Relaxed structures from a DFT study of perovskite SrTiO3 with 1 C for Ti in 4 formula units; stress-free

They can include metastable forms, forms that only their symmetry keeps from distorting, and reference structures, such as a clean host or a free molecule. Many lattices were held, and may come from another functional. Learned potentials proposed many of the starting structures, and made any amorphous part.

A crystal, started in the perovskite structure (1 C, 12 O, 4 Sr and 3 Ti atoms), relaxed in PBEsol with the lattice free:
20
Lattice="3.977 3.9785 0.1199 3.8861 -3.8874 -0.0315 -0.0881 -0.1514 -7.7967" pbc="T T T"
O 5.738 -1.742 -7.73
Sr 3.545 -0.34 -7.736
O 5.968 1.65 -7.433
C 5.442 1.176 -6.349
O 4.249 1.525 -6.011
O 1.672 0.1 -5.948
Ti 5.659 -2.043 -5.829
O 6.066 0.234 -5.712
O 3.99 -1.647 -5.577
Sr 3.85 -3.827 -3.978
O 1.736 -1.761 -3.78
Sr 3.855 0.016 -3.813
O 2.244 1.947 -3.823
O 3.924 -1.877 -1.962
O 6.009 0.06 -2.009
Ti 5.82 1.99 -1.971
Ti 5.857 -1.874 -1.899
O 1.893 0.011 -1.703
O 3.957 1.872 -1.593
Sr 3.993 3.869 0.059

A crystal, started in the perovskite structure (1 C, 12 O, 4 Sr and 3 Ti atoms), relaxed in r2SCAN+rVV10 with the lattice free:
20
Lattice="3.9729 3.9814 0.1129 3.8817 -3.8899 -0.0313 -0.0812 -0.1441 -7.8138" pbc="T T T"
Sr 3.567 -0.321 -7.768
O 5.745 -1.781 -7.749
O 5.945 1.684 -7.451
C 5.427 1.208 -6.37
O 4.245 1.569 -6.019
O 1.719 0.099 -5.918
Ti 5.669 -2.044 -5.841
O 6.036 0.248 -5.756
O 3.991 -1.673 -5.614
Sr 3.844 -3.832 -3.987
O 1.747 -1.809 -3.791
Sr 3.844 0.011 -3.844
O 2.239 1.981 -3.834
O 3.917 -1.887 -1.963
O 5.989 0.057 -1.977
Ti 5.82 1.994 -1.985
Ti 5.86 -1.869 -1.906
O 1.895 0.008 -1.737
O 3.951 1.887 -1.613
Sr 3.999 3.893 0.062

A crystal, started in the perovskite structure (1 C, 12 O, 4 Sr and 3 Ti atoms), relaxed in LDA with the lattice free:
20
Lattice="3.9201 3.9338 0.1106 3.8321 -3.8453 -0.0325 -0.0777 -0.1433 -7.7136" pbc="T T T"
O 5.662 -1.72 -7.652
Sr 3.515 -0.335 -7.658
O 5.884 1.65 -7.364
C 5.357 1.188 -6.284
O 4.17 1.544 -5.952
O 1.68 0.086 -5.885
Ti 5.609 -2.021 -5.77
O 5.962 0.241 -5.654
O 3.938 -1.646 -5.521
Sr 3.805 -3.778 -3.945
O 1.697 -1.757 -3.755
Sr 3.822 0.018 -3.785
O 2.227 1.936 -3.787
O 5.936 0.057 -1.987
Ti 5.754 1.97 -1.959
O 3.861 -1.853 -1.948
Ti 5.795 -1.857 -1.885
O 1.857 0.009 -1.698
O 3.899 1.834 -1.566
Sr 3.938 3.834 0.058
